Relaxed structures from a DFT study of these cases:
- the reaction Ni(hfac)* + Hhfac(g) → Ni(hfac)2* + H* (on O) at a top Ni atom (originally bonded to 5 O) on bare NiO(100)
- the reaction Ni(hfac)2* + 2 H* (on O) → Ni vacancy holding 2 H + Ni(hfac)2(g) at a top Ni atom (originally bonded to 5 O) on bare NiO(100)
- the reaction Ni* + 2 Hhfac(g) → Ni vacancy holding 2 H + Ni(hfac)2(g) at a top Ni atom (originally bonded to 5 O) on bare NiO(100)
- the etch reaction NiO(s) + 2 Hhfac(g) → Ni(hfac)2(g) + H2O(g) of bulk NiO (Fm-3m)
- a top Ni atom (originally bonded to 5 O) carrying 1 hfac (the surface has 1 H on its O atoms) on bare NiO(100)
- a top Ni atom (originally bonded to 5 O) carrying 2 hfac (the surface has 2 H on its O atoms) on bare NiO(100)

They can include metastable forms and reference structures, such as a clean host or a free molecule. Learned potentials proposed many of the starting structures, and made any amorphous part.

A slab (C10F12H4Ni80O84), relaxed in r2SCAN+rVV10 with the first 64 atoms held:
190
Lattice="11.7531 0 0 2.9383 11.7208 0 0 0 27.5" pbc="T T F"
O 0 0.001 6
O 2.938 0.001 6
O 5.876 0.001 6
O 8.815 0.001 6
Ni 1.469 1.471 6.013
Ni 4.407 1.471 6.012
Ni 7.346 1.471 6.012
Ni 10.284 1.471 6.012
O 2.938 2.932 6
O 5.876 2.932 6
O 8.815 2.932 6
O 11.753 2.932 6
Ni 1.469 4.401 6.013
Ni 4.407 4.401 6.013
Ni 7.346 4.401 6.013
Ni 10.284 4.401 6.013
O 2.938 5.862 6
O 5.876 5.862 6
O 8.815 5.862 6
O 11.753 5.862 6
Ni 4.407 7.331 6.013
Ni 7.346 7.331 6.013
Ni 10.284 7.331 6.013
Ni 13.222 7.331 6.013
O 2.938 8.792 6
O 5.877 8.792 6
O 8.815 8.792 6
O 11.753 8.792 6
Ni 4.407 10.261 6.013
Ni 7.346 10.261 6.013
Ni 10.284 10.261 6.013
Ni 13.222 10.261 6.013
Ni 2.938 2.915 8.049
Ni 5.877 2.915 8.049
Ni 8.815 2.915 8.049
Ni 11.753 2.915 8.049
Ni 2.938 5.845 8.049
Ni 5.877 5.845 8.049
Ni 8.815 5.845 8.049
Ni 11.753 5.845 8.049
Ni 2.938 8.775 8.049
Ni 5.877 8.775 8.049
Ni 8.815 8.775 8.049
Ni 11.753 8.775 8.049
Ni 2.938 11.705 8.049
Ni 5.876 11.705 8.049
Ni 8.815 11.705 8.049
Ni 11.753 11.705 8.049
O 1.469 1.448 8.062
O 4.407 1.448 8.061
O 7.346 1.448 8.061
O 10.284 1.448 8.062
O 1.469 4.378 8.062
O 4.407 4.378 8.062
O 7.346 4.378 8.062
O 10.284 4.378 8.062
O 4.407 7.308 8.062
O 7.346 7.308 8.062
O 10.284 7.308 8.062
O 13.222 7.308 8.062
O 4.407 10.238 8.062
O 7.346 10.238 8.062
O 10.284 10.238 8.062
O 13.222 10.238 8.062
Ni 1.469 1.441 10.127
Ni 4.409 1.439 10.126
Ni 7.349 1.439 10.124
Ni 10.284 1.444 10.128
O 2.939 2.902 10.122
O 5.881 2.903 10.12
O 8.814 2.909 10.128
O 11.75 2.904 10.126
Ni 1.468 4.37 10.13
Ni 4.412 4.373 10.123
Ni 7.342 4.379 10.137
Ni 10.282 4.375 10.128
O 2.929 5.833 10.118
O 5.887 5.834 10.138
O 8.811 5.843 10.134
O 11.754 5.842 10.13
Ni 4.411 7.299 10.12
Ni 7.341 7.301 10.15
Ni 10.282 7.305 10.134
Ni 13.222 7.303 10.131
O 2.931 8.782 10.135
O 5.884 8.777 10.147
O 8.808 8.764 10.141
O 11.756 8.768 10.133
Ni 4.41 10.229 10.136
Ni 7.345 10.227 10.143
Ni 10.282 10.227 10.13
Ni 13.224 10.231 10.137
O 2.941 11.692 10.134
O 5.873 11.69 10.134
O 8.814 11.691 10.13
O 11.759 11.693 10.13
O 4.398 7.314 12.119
O 1.465 1.427 12.193
O 4.414 1.423 12.191
O 7.357 1.429 12.185
O 10.282 1.435 12.195
Ni 2.936 2.893 12.189
Ni 5.892 2.894 12.187
Ni 8.811 2.91 12.206
Ni 11.752 2.903 12.206
O 4.417 4.345 12.173
O 1.465 4.353 12.196
O 7.333 4.379 12.213
O 10.283 4.363 12.189
Ni 2.961 5.84 12.184
Ni 8.809 5.832 12.211
Ni 11.758 5.827 12.199
O 10.284 7.301 12.201
O 13.238 7.321 12.225
Ni 2.967 8.721 12.196
Ni 5.848 8.715 12.231
Ni 8.806 8.754 12.232
Ni 11.757 8.762 12.215
O 4.403 10.199 12.236
O 7.322 10.208 12.235
O 10.286 10.231 12.196
O 13.257 10.208 12.233
Ni 2.935 11.694 12.21
Ni 5.883 11.69 12.209
Ni 8.82 11.688 12.202
Ni 11.756 11.69 12.201
Ni 5.836 5.862 12.253
O 7.324 7.305 12.27
O 2.885 5.735 14.143
Ni 4.431 1.43 14.248
Ni 7.36 1.433 14.24
Ni 1.472 1.451 14.248
Ni 10.28 1.453 14.246
O 2.947 2.855 14.228
O 5.913 2.863 14.222
Ni 4.435 4.243 14.198
Ni 10.285 4.356 14.249
O 8.838 5.796 14.23
O 11.745 5.809 14.218
O 11.752 8.763 14.249
Ni 10.291 10.206 14.244
Ni 4.414 10.354 14.249
O 2.951 0.003 14.261
O 11.747 0.006 14.269
O 8.82 2.893 14.251
O 11.746 2.889 14.26
Ni 1.461 4.324 14.283
Ni 7.356 4.346 14.274
O 5.844 5.781 14.293
Ni 10.292 7.283 14.262
Ni 13.194 7.268 14.274
O 8.837 8.753 14.267
Ni 7.433 10.288 14.283
Ni 13.15 10.296 14.279
O 8.848 11.694 14.256
O 11.741 11.704 14.254
Ni 7.389 7.22 14.354
O 5.955 8.939 14.41
O 2.865 8.919 14.497
Ni 4.224 6.535 15.232
H 5.71 8.6 15.292
H 3.063 8.733 15.432
O 1.806 6.915 16.324
O 4.114 4.856 16.398
O 7.141 7.136 16.389
O 4.498 8.041 16.529
F 4.504 2.256 16.717
C 12.977 5.876 16.694
F 10.899 7.1 16.674
C 3.096 4.202 16.762
C 1.751 4.576 16.839
F 7.885 4.559 16.836
F 10.764 4.93 16.812
F 2.392 1.918 17.073
H 1.07 3.819 17.205
C 11.507 6.004 17.156
C 3.404 2.779 17.28
C 6.78 6.578 17.434
C 4.686 7.752 17.763
C 7.583 5.345 17.891
F 2.822 9.157 18.179
C 5.713 6.988 18.266
F 8.733 5.719 18.468
F 11.486 6.093 18.493
F 3.621 2.835 18.603
C 3.587 8.21 18.728
F 6.912 4.592 18.769
F 2.791 7.176 19.067
H 5.659 6.632 19.284
F 4.106 8.699 19.864

A slab (C10F12H4Ni80O84), relaxed in r2SCAN+rVV10 with the first 64 atoms held:
190
Lattice="11.7531 0 0 2.9383 11.7208 0 0 0 27.5" pbc="T T F"
O 0 0.001 6
O 2.938 0.001 6
O 5.876 0.001 6
O 8.815 0.001 6
Ni 1.469 1.471 6.013
Ni 4.407 1.471 6.012
Ni 7.346 1.471 6.012
Ni 10.284 1.471 6.012
O 2.938 2.932 6
O 5.876 2.932 6
O 8.815 2.932 6
O 11.753 2.932 6
Ni 1.469 4.401 6.013
Ni 4.407 4.401 6.013
Ni 7.346 4.401 6.013
Ni 10.284 4.401 6.013
O 2.938 5.862 6
O 5.876 5.862 6
O 8.815 5.862 6
O 11.753 5.862 6
Ni 4.407 7.331 6.013
Ni 7.346 7.331 6.013
Ni 10.284 7.331 6.013
Ni 13.222 7.331 6.013
O 2.938 8.792 6
O 5.877 8.792 6
O 8.815 8.792 6
O 11.753 8.792 6
Ni 4.407 10.261 6.013
Ni 7.346 10.261 6.013
Ni 10.284 10.261 6.013
Ni 13.222 10.261 6.013
Ni 2.938 2.915 8.049
Ni 5.877 2.915 8.049
Ni 8.815 2.915 8.049
Ni 11.753 2.915 8.049
Ni 2.938 5.845 8.049
Ni 5.877 5.845 8.049
Ni 8.815 5.845 8.049
Ni 11.753 5.845 8.049
Ni 2.938 8.775 8.049
Ni 5.877 8.775 8.049
Ni 8.815 8.775 8.049
Ni 11.753 8.775 8.049
Ni 2.938 11.705 8.049
Ni 5.876 11.705 8.049
Ni 8.815 11.705 8.049
Ni 11.753 11.705 8.049
O 1.469 1.448 8.062
O 4.407 1.448 8.061
O 7.346 1.448 8.061
O 10.284 1.448 8.062
O 1.469 4.378 8.062
O 4.407 4.378 8.062
O 7.346 4.378 8.062
O 10.284 4.378 8.062
O 4.407 7.308 8.062
O 7.346 7.308 8.062
O 10.284 7.308 8.062
O 13.222 7.308 8.062
O 4.407 10.238 8.062
O 7.346 10.238 8.062
O 10.284 10.238 8.062
O 13.222 10.238 8.062
Ni 1.465 1.441 10.126
Ni 4.409 1.438 10.122
Ni 7.35 1.44 10.122
Ni 10.283 1.445 10.128
O 2.94 2.903 10.122
O 5.881 2.903 10.118
O 8.814 2.912 10.13
O 11.751 2.909 10.129
Ni 1.468 4.373 10.133
Ni 4.412 4.374 10.123
Ni 7.342 4.381 10.138
Ni 10.282 4.377 10.131
O 2.928 5.828 10.122
O 5.886 5.832 10.14
O 8.811 5.844 10.136
O 11.753 5.842 10.133
Ni 4.411 7.298 10.117
Ni 7.339 7.301 10.142
Ni 10.283 7.303 10.135
Ni 13.225 7.301 10.133
O 2.931 8.778 10.138
O 5.885 8.78 10.145
O 8.811 8.765 10.138
O 11.756 8.764 10.133
Ni 4.407 10.23 10.14
Ni 7.344 10.228 10.14
Ni 10.285 10.226 10.128
Ni 13.224 10.229 10.139
O 2.938 11.694 10.131
O 5.873 11.692 10.131
O 8.815 11.691 10.128
O 11.756 11.691 10.129
O 4.405 7.307 12.107
O 1.461 1.433 12.188
O 4.419 1.426 12.181
O 7.358 1.429 12.182
O 10.274 1.444 12.192
Ni 2.933 2.889 12.183
Ni 5.895 2.89 12.181
Ni 8.81 2.913 12.208
Ni 11.749 2.905 12.209
O 4.423 4.345 12.176
O 1.466 4.36 12.203
O 7.332 4.388 12.217
O 10.28 4.376 12.201
Ni 2.973 5.841 12.199
Ni 8.807 5.834 12.218
Ni 11.759 5.827 12.211
O 7.32 7.308 12.236
O 10.283 7.294 12.204
O 13.239 7.307 12.219
Ni 2.975 8.72 12.205
Ni 5.836 8.726 12.229
Ni 8.81 8.756 12.223
Ni 11.761 8.759 12.216
O 7.327 10.203 12.229
O 10.286 10.225 12.194
O 13.248 10.203 12.233
Ni 5.881 11.689 12.204
Ni 8.822 11.685 12.198
Ni 11.758 11.688 12.2
Ni 14.682 11.693 12.205
Ni 5.831 5.864 12.27
O 4.403 10.204 12.259
O 2.968 0.004 14.226
O 11.72 0.018 14.228
Ni 1.464 1.438 14.241
Ni 4.429 1.42 14.237
Ni 7.36 1.424 14.236
Ni 10.275 1.453 14.243
O 2.935 2.843 14.218
O 5.915 2.849 14.217
Ni 4.442 4.219 14.186
O 2.909 5.718 14.172
O 11.757 8.752 14.249
Ni 10.295 10.203 14.244
O 8.851 11.684 14.25
O 11.734 11.703 14.248
O 8.816 2.902 14.259
O 11.74 2.898 14.264
Ni 1.462 4.322 14.28
Ni 7.344 4.338 14.272
Ni 10.281 4.358 14.253
O 8.816 5.817 14.269
O 11.748 5.821 14.258
Ni 7.373 7.239 14.268
Ni 13.212 7.244 14.253
Ni 10.293 7.287 14.259
O 8.837 8.742 14.27
Ni 7.425 10.285 14.28
Ni 13.154 10.296 14.292
Ni 4.405 10.372 14.31
O 5.873 5.781 14.354
O 2.837 8.858 14.419
O 6.03 8.85 14.41
H 3.088 8.633 15.325
H 5.68 8.625 15.294
Ni 4.219 6.344 15.459
O 4.442 10.222 16.318
O 4.168 4.541 16.357
O 2.303 6.836 16.443
F 4.343 1.921 16.641
C 3.104 3.976 16.734
O 5.144 7.572 16.715
C 1.554 5.904 16.831
F 2.189 1.762 16.89
C 1.83 4.529 16.896
F 11.512 7.484 16.852
F 13.3 10.451 16.851
F 11.603 0.47 17.236
C 3.264 2.512 17.184
F 10.979 5.41 17.189
H 1.047 3.88 17.262
C 11.933 6.334 17.385
C 3.804 10.028 17.368
C 14.332 10.931 17.61
C 4.72 7.843 17.882
C 4.054 8.991 18.283
F 3.425 2.476 18.515
F 5.869 5.906 18.626
F 12.05 6.519 18.713
C 4.859 6.72 18.924
F 13.916 10.929 18.877
F 3.731 5.975 18.969
H 3.622 9.027 19.272
F 5.059 7.207 20.157

A slab (C10F12H4Ni80O84), relaxed in r2SCAN+rVV10 with the first 64 atoms held:
190
Lattice="11.7531 0 0 2.9383 11.7208 0 0 0 27.5" pbc="T T F"
O 0 0.001 6
O 2.938 0.001 6
O 5.876 0.001 6
O 8.815 0.001 6
Ni 1.469 1.471 6.013
Ni 4.407 1.471 6.012
Ni 7.346 1.471 6.012
Ni 10.284 1.471 6.012
O 2.938 2.932 6
O 5.876 2.932 6
O 8.815 2.932 6
O 11.753 2.932 6
Ni 1.469 4.401 6.013
Ni 4.407 4.401 6.013
Ni 7.346 4.401 6.013
Ni 10.284 4.401 6.013
O 2.938 5.862 6
O 5.876 5.862 6
O 8.815 5.862 6
O 11.753 5.862 6
Ni 4.407 7.331 6.013
Ni 7.346 7.331 6.013
Ni 10.284 7.331 6.013
Ni 13.222 7.331 6.013
O 2.938 8.792 6
O 5.877 8.792 6
O 8.815 8.792 6
O 11.753 8.792 6
Ni 4.407 10.261 6.013
Ni 7.346 10.261 6.013
Ni 10.284 10.261 6.013
Ni 13.222 10.261 6.013
Ni 2.938 2.915 8.049
Ni 5.877 2.915 8.049
Ni 8.815 2.915 8.049
Ni 11.753 2.915 8.049
Ni 2.938 5.845 8.049
Ni 5.877 5.845 8.049
Ni 8.815 5.845 8.049
Ni 11.753 5.845 8.049
Ni 2.938 8.775 8.049
Ni 5.877 8.775 8.049
Ni 8.815 8.775 8.049
Ni 11.753 8.775 8.049
Ni 2.938 11.705 8.049
Ni 5.876 11.705 8.049
Ni 8.815 11.705 8.049
Ni 11.753 11.705 8.049
O 1.469 1.448 8.062
O 4.407 1.448 8.061
O 7.346 1.448 8.061
O 10.284 1.448 8.062
O 1.469 4.378 8.062
O 4.407 4.378 8.062
O 7.346 4.378 8.062
O 10.284 4.378 8.062
O 4.407 7.308 8.062
O 7.346 7.308 8.062
O 10.284 7.308 8.062
O 13.222 7.308 8.062
O 4.407 10.238 8.062
O 7.346 10.238 8.062
O 10.284 10.238 8.062
O 13.222 10.238 8.062
Ni 1.471 1.442 10.127
Ni 4.408 1.444 10.129
Ni 7.344 1.442 10.126
Ni 10.283 1.439 10.124
O 2.943 2.907 10.131
O 5.874 2.907 10.128
O 8.813 2.906 10.126
O 11.751 2.902 10.121
Ni 1.472 4.375 10.128
Ni 4.407 4.381 10.142
Ni 7.341 4.375 10.137
Ni 10.282 4.372 10.122
O 2.93 5.829 10.13
O 5.887 5.829 10.145
O 8.811 5.843 10.132
O 11.749 5.841 10.124
Ni 4.409 7.292 10.122
Ni 7.341 7.299 10.136
Ni 10.283 7.305 10.127
Ni 13.227 7.297 10.13
O 2.933 8.777 10.133
O 5.89 8.779 10.14
O 8.81 8.768 10.137
O 11.756 8.769 10.131
Ni 4.41 10.229 10.132
Ni 7.343 10.232 10.141
Ni 10.283 10.23 10.129
Ni 13.226 10.228 10.136
O 2.941 11.692 10.132
O 5.876 11.695 10.133
O 8.812 11.692 10.133
O 11.754 11.692 10.13
O 4.423 7.295 12.11
O 1.468 1.428 12.194
O 4.41 1.433 12.196
O 7.353 1.428 12.187
O 10.283 1.424 12.19
Ni 2.94 2.911 12.206
Ni 5.878 2.908 12.204
Ni 8.813 2.898 12.198
Ni 11.751 2.894 12.191
O 1.456 4.358 12.176
O 4.413 4.379 12.226
O 7.341 4.378 12.213
O 10.278 4.362 12.185
Ni 8.814 5.823 12.204
Ni 11.749 5.823 12.192
O 7.329 7.301 12.232
O 10.28 7.305 12.19
O 13.222 7.303 12.202
Ni 2.975 8.712 12.208
Ni 5.844 8.717 12.214
Ni 8.809 8.765 12.215
Ni 11.758 8.761 12.207
O 4.417 10.213 12.218
O 7.321 10.209 12.24
O 10.282 10.229 12.2
O 13.247 10.208 12.232
Ni 2.935 11.687 12.203
Ni 5.884 11.698 12.21
Ni 8.815 11.695 12.207
Ni 11.755 11.686 12.203
Ni 2.961 5.857 12.257
Ni 5.847 5.851 12.264
Ni 7.348 1.43 14.24
Ni 10.282 1.427 14.24
Ni 1.471 1.457 14.246
O 2.939 2.885 14.242
O 5.889 2.866 14.216
O 8.84 2.866 14.24
O 11.75 2.869 14.233
Ni 1.441 4.33 14.231
Ni 10.301 4.333 14.238
O 8.857 5.818 14.239
O 11.706 5.814 14.234
Ni 13.16 7.209 14.23
Ni 10.291 7.279 14.236
Ni 10.289 10.21 14.246
Ni 4.4 10.352 14.236
O 2.941 0.016 14.268
Ni 4.418 1.464 14.256
Ni 7.392 4.289 14.285
Ni 4.377 4.383 14.281
O 2.8 5.733 14.258
O 6.006 5.738 14.349
Ni 7.409 7.242 14.25
O 8.822 8.746 14.265
O 2.947 8.792 14.286
O 11.76 8.757 14.252
Ni 7.414 10.304 14.293
Ni 13.159 10.259 14.275
O 8.845 11.694 14.258
O 11.744 11.683 14.262
O 14.666 11.686 14.269
O 5.909 8.957 14.388
H 3.493 8.102 14.694
H 5.731 8.537 15.241
Ni 5.798 5.828 16.297
O 4.697 4.188 16.479
O 6.966 7.465 16.456
F 10.638 4.144 16.628
O 7.441 4.7 16.592
O 4.236 6.963 16.696
F 12.751 7.473 16.696
F 3.835 1.769 16.86
F 7.835 9.883 16.878
F 1.792 2.506 16.99
C 3.547 4.134 17.015
C 8.1 7.516 17.032
C 8.519 5.117 17.09
C 3.135 6.529 17.12
F 9.866 9.127 17.071
F 9.071 2.81 17.328
C 2.732 5.206 17.337
F 2.56 8.834 17.345
C 3.06 2.723 17.385
C 9.553 4.035 17.447
C 8.899 6.436 17.37
C 8.589 8.919 17.425
C 2.094 7.601 17.491
H 1.757 5.021 17.767
H 9.851 6.615 17.85
F 3.088 2.572 18.722
F 10.01 4.197 18.699
F 13.423 7.453 18.755
F 8.516 9.065 18.759

A slab (C10F12H4Ni80O84), relaxed in r2SCAN+rVV10 with the first 64 atoms held:
190
Lattice="11.7531 0 0 2.9383 11.7208 0 0 0 27.5" pbc="T T F"
O 0 0.001 6
O 2.938 0.001 6
O 5.876 0.001 6
O 8.815 0.001 6
Ni 1.469 1.471 6.013
Ni 4.407 1.471 6.012
Ni 7.346 1.471 6.012
Ni 10.284 1.471 6.012
O 2.938 2.932 6
O 5.876 2.932 6
O 8.815 2.932 6
O 11.753 2.932 6
Ni 1.469 4.401 6.013
Ni 4.407 4.401 6.013
Ni 7.346 4.401 6.013
Ni 10.284 4.401 6.013
O 2.938 5.862 6
O 5.876 5.862 6
O 8.815 5.862 6
O 11.753 5.862 6
Ni 4.407 7.331 6.013
Ni 7.346 7.331 6.013
Ni 10.284 7.331 6.013
Ni 13.222 7.331 6.013
O 2.938 8.792 6
O 5.877 8.792 6
O 8.815 8.792 6
O 11.753 8.792 6
Ni 4.407 10.261 6.013
Ni 7.346 10.261 6.013
Ni 10.284 10.261 6.013
Ni 13.222 10.261 6.013
Ni 2.938 2.915 8.049
Ni 5.877 2.915 8.049
Ni 8.815 2.915 8.049
Ni 11.753 2.915 8.049
Ni 2.938 5.845 8.049
Ni 5.877 5.845 8.049
Ni 8.815 5.845 8.049
Ni 11.753 5.845 8.049
Ni 2.938 8.775 8.049
Ni 5.877 8.775 8.049
Ni 8.815 8.775 8.049
Ni 11.753 8.775 8.049
Ni 2.938 11.705 8.049
Ni 5.876 11.705 8.049
Ni 8.815 11.705 8.049
Ni 11.753 11.705 8.049
O 1.469 1.448 8.062
O 4.407 1.448 8.061
O 7.346 1.448 8.061
O 10.284 1.448 8.062
O 1.469 4.378 8.062
O 4.407 4.378 8.062
O 7.346 4.378 8.062
O 10.284 4.378 8.062
O 4.407 7.308 8.062
O 7.346 7.308 8.062
O 10.284 7.308 8.062
O 13.222 7.308 8.062
O 4.407 10.238 8.062
O 7.346 10.238 8.062
O 10.284 10.238 8.062
O 13.222 10.238 8.062
Ni 1.466 1.442 10.128
Ni 4.406 1.438 10.127
Ni 7.347 1.438 10.124
Ni 10.285 1.443 10.128
O 2.936 2.903 10.123
O 5.876 2.903 10.119
O 8.818 2.907 10.125
O 11.753 2.911 10.129
Ni 1.473 4.378 10.136
Ni 4.405 4.373 10.127
Ni 7.345 4.373 10.129
Ni 10.285 4.376 10.128
O 2.93 5.831 10.135
O 5.886 5.83 10.123
O 8.815 5.841 10.131
O 11.756 5.842 10.133
Ni 4.407 7.298 10.117
Ni 7.344 7.301 10.134
Ni 10.283 7.305 10.132
Ni 13.228 7.299 10.135
O 2.93 8.78 10.139
O 5.884 8.779 10.139
O 8.811 8.767 10.136
O 11.758 8.766 10.134
Ni 4.407 10.23 10.136
Ni 7.343 10.231 10.146
Ni 10.283 10.229 10.133
Ni 13.224 10.229 10.14
O 2.938 11.693 10.133
O 5.871 11.692 10.133
O 8.814 11.693 10.131
O 11.758 11.692 10.13
O 4.411 7.311 12.106
O 1.455 1.436 12.192
O 4.404 1.429 12.192
O 7.356 1.428 12.181
O 10.284 1.44 12.194
Ni 2.929 2.895 12.193
Ni 5.886 2.887 12.185
Ni 8.815 2.903 12.202
Ni 11.755 2.912 12.208
O 4.402 4.347 12.187
O 1.479 4.384 12.209
O 7.348 4.364 12.192
O 10.287 4.374 12.196
Ni 5.843 5.844 12.206
Ni 8.81 5.828 12.21
Ni 11.759 5.832 12.209
O 7.332 7.299 12.222
O 10.285 7.291 12.196
O 13.249 7.309 12.221
Ni 2.974 8.72 12.212
Ni 5.852 8.721 12.214
Ni 8.803 8.761 12.221
Ni 11.755 8.761 12.212
O 4.396 10.203 12.232
O 7.317 10.211 12.244
O 10.284 10.224 12.205
O 13.251 10.205 12.237
Ni 5.875 11.691 12.211
Ni 8.811 11.683 12.209
Ni 11.752 11.688 12.202
Ni 14.681 11.695 12.209
Ni 2.986 5.86 12.256
Ni 7.347 1.417 14.237
Ni 1.457 1.463 14.248
Ni 10.274 1.455 14.244
O 5.901 2.836 14.216
O 2.92 2.876 14.236
Ni 4.427 4.221 14.21
Ni 10.284 4.356 14.246
O 5.927 5.725 14.201
Ni 10.27 7.281 14.247
Ni 13.179 7.253 14.239
O 11.739 8.736 14.244
O 8.838 11.694 14.24
O 11.733 11.705 14.249
O 2.917 0.021 14.25
O 11.727 0.017 14.27
Ni 4.411 1.418 14.25
O 8.825 2.891 14.255
O 11.747 2.916 14.259
Ni 7.364 4.311 14.251
Ni 1.473 4.354 14.257
O 2.927 5.806 14.305
O 8.824 5.809 14.261
O 11.751 5.82 14.264
Ni 7.348 7.225 14.259
O 8.797 8.712 14.251
Ni 10.266 10.202 14.264
Ni 7.383 10.292 14.347
Ni 13.126 10.298 14.286
Ni 4.378 10.363 14.253
O 5.829 8.938 14.37
O 2.821 8.919 14.454
H 3.043 8.577 15.337
H 5.908 8.683 15.309
Ni 4.584 6.424 15.408
O 4.44 4.639 16.32
O 6.367 7.284 16.337
O 7.324 9.961 16.396
F 10.395 10.112 16.591
O 3.361 7.292 16.678
F 4.221 2.103 16.857
F 7.392 4.811 17.022
F 12.452 7.983 17.02
F 2.083 2.426 17.093
C 3.476 4.361 17.083
C 8.171 9.433 17.133
C 7.239 7.166 17.258
C 3.303 2.873 17.447
C 2.571 6.623 17.403
C 9.388 10.311 17.504
F 9.09 11.603 17.481
C 2.561 5.251 17.647
C 8.156 8.122 17.661
C 7.248 5.792 17.936
C 13.215 7.485 18.02
H 1.801 4.854 18.304
H 8.896 7.85 18.398
F 6.075 5.587 18.562
F 13.73 8.521 18.688
F 9.909 10.013 18.699
F 3.418 2.707 18.773
F 8.224 5.648 18.838
F 12.411 6.811 18.847

A slab (C10F12H4Ni80O84), relaxed in r2SCAN+rVV10 with the first 64 atoms held:
190
Lattice="11.7531 0 0 2.9383 11.7208 0 0 0 27.5" pbc="T T F"
O 0 0.001 6
O 2.938 0.001 6
O 5.876 0.001 6
O 8.815 0.001 6
Ni 1.469 1.471 6.013
Ni 4.407 1.471 6.012
Ni 7.346 1.471 6.012
Ni 10.284 1.471 6.012
O 2.938 2.932 6
O 5.876 2.932 6
O 8.815 2.932 6
O 11.753 2.932 6
Ni 1.469 4.401 6.013
Ni 4.407 4.401 6.013
Ni 7.346 4.401 6.013
Ni 10.284 4.401 6.013
O 2.938 5.862 6
O 5.876 5.862 6
O 8.815 5.862 6
O 11.753 5.862 6
Ni 4.407 7.331 6.013
Ni 7.346 7.331 6.013
Ni 10.284 7.331 6.013
Ni 13.222 7.331 6.013
O 2.938 8.792 6
O 5.877 8.792 6
O 8.815 8.792 6
O 11.753 8.792 6
Ni 4.407 10.261 6.013
Ni 7.346 10.261 6.013
Ni 10.284 10.261 6.013
Ni 13.222 10.261 6.013
Ni 2.938 2.915 8.049
Ni 5.877 2.915 8.049
Ni 8.815 2.915 8.049
Ni 11.753 2.915 8.049
Ni 2.938 5.845 8.049
Ni 5.877 5.845 8.049
Ni 8.815 5.845 8.049
Ni 11.753 5.845 8.049
Ni 2.938 8.775 8.049
Ni 5.877 8.775 8.049
Ni 8.815 8.775 8.049
Ni 11.753 8.775 8.049
Ni 2.938 11.705 8.049
Ni 5.876 11.705 8.049
Ni 8.815 11.705 8.049
Ni 11.753 11.705 8.049
O 1.469 1.448 8.062
O 4.407 1.448 8.061
O 7.346 1.448 8.061
O 10.284 1.448 8.062
O 1.469 4.378 8.062
O 4.407 4.378 8.062
O 7.346 4.378 8.062
O 10.284 4.378 8.062
O 4.407 7.308 8.062
O 7.346 7.308 8.062
O 10.284 7.308 8.062
O 13.222 7.308 8.062
O 4.407 10.238 8.062
O 7.346 10.238 8.062
O 10.284 10.238 8.062
O 13.222 10.238 8.062
Ni 1.472 1.443 10.13
Ni 4.403 1.442 10.129
Ni 7.346 1.442 10.125
Ni 10.286 1.442 10.128
O 2.942 2.91 10.135
O 5.874 2.903 10.128
O 8.821 2.905 10.125
O 11.762 2.909 10.135
Ni 1.473 4.375 10.142
Ni 4.409 4.377 10.137
Ni 7.342 4.372 10.13
Ni 10.287 4.371 10.126
O 2.923 5.829 10.142
O 5.88 5.827 10.132
O 8.816 5.837 10.123
O 11.757 5.838 10.135
Ni 4.407 7.298 10.119
Ni 7.342 7.295 10.126
Ni 10.286 7.301 10.128
Ni 13.226 7.303 10.141
O 2.931 8.777 10.148
O 5.886 8.779 10.122
O 8.815 8.766 10.128
O 11.758 8.764 10.132
Ni 4.401 10.228 10.136
Ni 7.343 10.231 10.131
Ni 10.283 10.229 10.125
Ni 13.225 10.23 10.14
O 2.939 11.698 10.131
O 5.869 11.694 10.133
O 8.809 11.695 10.126
O 11.75 11.696 10.129
O 4.402 7.295 12.109
O 1.479 1.44 12.201
O 4.405 1.431 12.196
O 7.348 1.432 12.188
O 10.288 1.438 12.198
Ni 2.942 2.905 12.22
Ni 5.881 2.896 12.201
Ni 8.818 2.895 12.203
Ni 11.76 2.899 12.209
O 1.492 4.387 12.236
O 4.4 4.372 12.219
O 7.348 4.353 12.184
O 10.292 4.358 12.191
Ni 8.814 5.816 12.191
Ni 11.758 5.828 12.215
Ni 2.98 5.868 12.231
O 7.344 7.292 12.193
O 10.284 7.294 12.19
O 13.238 7.296 12.241
Ni 5.846 8.724 12.179
Ni 8.804 8.753 12.203
Ni 11.75 8.765 12.206
O 4.396 10.215 12.23
O 7.322 10.211 12.219
O 10.271 10.227 12.188
O 13.224 10.221 12.22
Ni 2.937 11.691 12.205
Ni 5.873 11.681 12.212
Ni 8.812 11.69 12.194
Ni 11.751 11.689 12.201
Ni 5.855 5.852 12.256
Ni 2.965 8.724 12.252
O 0.016 0.008 14.232
Ni 1.481 1.42 14.248
Ni 4.41 1.415 14.245
Ni 7.347 1.417 14.24
O 5.883 2.84 14.249
Ni 4.484 4.312 14.248
Ni 7.375 4.313 14.245
Ni 10.276 4.339 14.241
O 8.835 5.798 14.227
Ni 7.367 7.197 14.225
Ni 10.245 7.27 14.239
O 5.829 8.702 14.227
O 8.772 8.742 14.249
O 11.688 8.759 14.235
Ni 10.265 10.207 14.23
O 8.829 11.681 14.235
O 11.723 11.691 14.247
Ni 10.281 1.422 14.255
O 2.953 2.874 14.275
O 8.829 2.871 14.257
O 11.746 2.879 14.264
Ni 1.413 4.285 14.287
O 5.981 5.712 14.282
O 11.725 5.808 14.253
Ni 13.121 7.313 14.279
Ni 4.378 10.27 14.283
Ni 7.406 10.257 14.258
Ni 13.178 10.288 14.286
O 5.895 11.654 14.263
O 2.829 5.73 14.352
H 5.188 7.997 14.422
O 2.806 8.862 14.384
H 3.273 6.122 15.126
Ni 2.91 8.696 16.329
O 3.943 7.026 16.559
O 13.034 7.565 16.568
O 4.53 9.792 16.623
F 7.717 10.339 16.598
O 13.52 10.347 16.554
F 9.85 6.969 16.653
F 4.852 4.577 16.75
F 9.639 1.02 16.933
F 7.624 0.211 17.037
C 5.129 6.94 16.977
F 6.882 5.303 17.067
C 11.956 7.967 17.095
C 5.616 9.331 17.082
C 12.371 10.368 17.078
C 5.594 5.523 17.349
F 11.443 5.651 17.325
C 5.987 8.001 17.271
C 8.893 0.041 17.448
C 11.569 9.272 17.387
F 6.177 11.617 17.445
C 10.944 6.869 17.458
C 6.663 10.389 17.468
H 6.966 7.785 17.678
H 10.61 9.439 17.858
F 5.439 5.356 18.676
F 10.502 7.015 18.717
F 7.175 10.15 18.683
F 8.899 0.183 18.786
